Relaxed structures: Ba8AgAs5

The amount of Ge in Ba8AgAs5 was varied, by putting it in place of one As atom (site 1 of 2) in cells of 56, 28 and 14 atoms. In each cell the atoms and the lattice relaxed.

Ge substituting for As (site 1 of 2) in Ba8AgAs5 (I-4), 5% Ge, spin-polarized, relaxed in r2SCAN:
{"group": "I-4", "cell": {"a": 14.23, "c": 20.019}, "sites": [["Ag", "8g", 0.2495, 0.7501, 0.875], ["As", "2a", 0, 0, 0], ["As", "2b", 0, 0, 0.5], ["As", "2d", 0, 0.5, 0.75], ["As", "8g", 0.0563, 0.3111, 0.9374], ["As", "8g", 0.0565, 0.8109, 0.1883], ["As", "8g", 0.0571, 0.3107, 0.4391], ["As", "8g", 0.0576, 0.8116, 0.6884], ["Ba", "8g", 0.044, 0.8777, 0.8459], ["Ba", "8g", 0.0442, 0.3775, 0.596], ["Ba", "8g", 0.0444, 0.3772, 0.0945], ["Ba", "8g", 0.0449, 0.8774, 0.3458], ["Ba", "8g", 0.1212, 0.8115, 0.5327], ["Ba", "8g", 0.1212, 0.3116, 0.7825], ["Ba", "8g", 0.122, 0.8113, 0.0329], ["Ba", "8g", 0.1232, 0.3083, 0.2838], ["Ge", "2c", 0, 0.5, 0.25]]}

Ge substituting for As (site 1 of 2) in Ba8AgAs5 (I-4), 5% Ge, spin-polarized, relaxed in PBEsol:
{"group": "I-4", "cell": {"a": 13.977, "c": 19.664}, "sites": [["Ag", "8g", 0.2492, 0.75, 0.8751], ["As", "2a", 0, 0, 0], ["As", "2b", 0, 0, 0.5], ["As", "2d", 0, 0.5, 0.75], ["As", "8g", 0.057, 0.3116, 0.9374], ["As", "8g", 0.0571, 0.8114, 0.1881], ["As", "8g", 0.0579, 0.3112, 0.4389], ["As", "8g", 0.0581, 0.812, 0.6883], ["Ba", "8g", 0.0432, 0.8775, 0.847], ["Ba", "8g", 0.0435, 0.3773, 0.5969], ["Ba", "8g", 0.0438, 0.3767, 0.0956], ["Ba", "8g", 0.0442, 0.8768, 0.3468], ["Ba", "8g", 0.1217, 0.8095, 0.5318], ["Ba", "8g", 0.1217, 0.3097, 0.7817], ["Ba", "8g", 0.1226, 0.8093, 0.032], ["Ba", "8g", 0.1239, 0.3066, 0.2826], ["Ge", "2c", 0, 0.5, 0.25]]}

Ge substituting for As (site 1 of 2) in Ba8AgAs5 (I-4), 10% Ge, spin-polarized, relaxed in r2SCAN:
{"group": "P-4", "cell": {"a": 10.083, "c": 9.989}, "sites": [["Ag", "2g", 0, 0.5, 0.2511], ["As", "1d", 0.5, 0.5, 0.5], ["As", "4h", 0.1321, 0.7557, 0.6237], ["As", "4h", 0.2552, 0.369, 0.8758], ["Ba", "4h", 0.0674, 0.6843, 0.9341], ["Ba", "4h", 0.0795, 0.8325, 0.3093], ["Ba", "4h", 0.1905, 0.4338, 0.5652], ["Ba", "4h", 0.333, 0.4218, 0.1914], ["Ge", "1a", 0, 0, 0]]}

Ge substituting for As (site 1 of 2) in Ba8AgAs5 (I-4), 10% Ge, spin-polarized, relaxed in PBEsol:
{"group": "P-4", "cell": {"a": 9.903, "c": 9.814}, "sites": [["Ag", "2g", 0, 0.5, 0.2511], ["As", "1d", 0.5, 0.5, 0.5], ["As", "4h", 0.1308, 0.7556, 0.6238], ["As", "4h", 0.2546, 0.3704, 0.8757], ["Ba", "4h", 0.069, 0.6818, 0.9361], ["Ba", "4h", 0.0805, 0.8328, 0.3073], ["Ba", "4h", 0.1879, 0.4325, 0.5633], ["Ba", "4h", 0.3331, 0.4212, 0.1935], ["Ge", "1a", 0, 0, 0]]}

Ge substituting for As (site 1 of 2) in Ba8AgAs5 (I-4), 20% Ge, spin-polarized, relaxed in r2SCAN:
{"group": "I-4", "cell": {"a": 10.056, "c": 10.087}, "sites": [["Ag", "2a", 0, 0, 0], ["As", "8g", 0.1314, 0.2532, 0.6267], ["Ba", "8g", 0.0686, 0.1859, 0.3171], ["Ba", "8g", 0.0784, 0.3319, 0.9394], ["Ge", "2c", 0, 0.5, 0.25]]}

Ge substituting for As (site 1 of 2) in Ba8AgAs5 (I-4), 20% Ge, spin-polarized, relaxed in PBEsol:
{"group": "I-4", "cell": {"a": 9.885, "c": 9.87}, "sites": [["Ag", "2a", 0, 0, 0], ["As", "8g", 0.1301, 0.254, 0.6258], ["Ba", "8g", 0.0697, 0.1828, 0.3142], ["Ba", "8g", 0.0801, 0.332, 0.9419], ["Ge", "2c", 0, 0.5, 0.25]]}
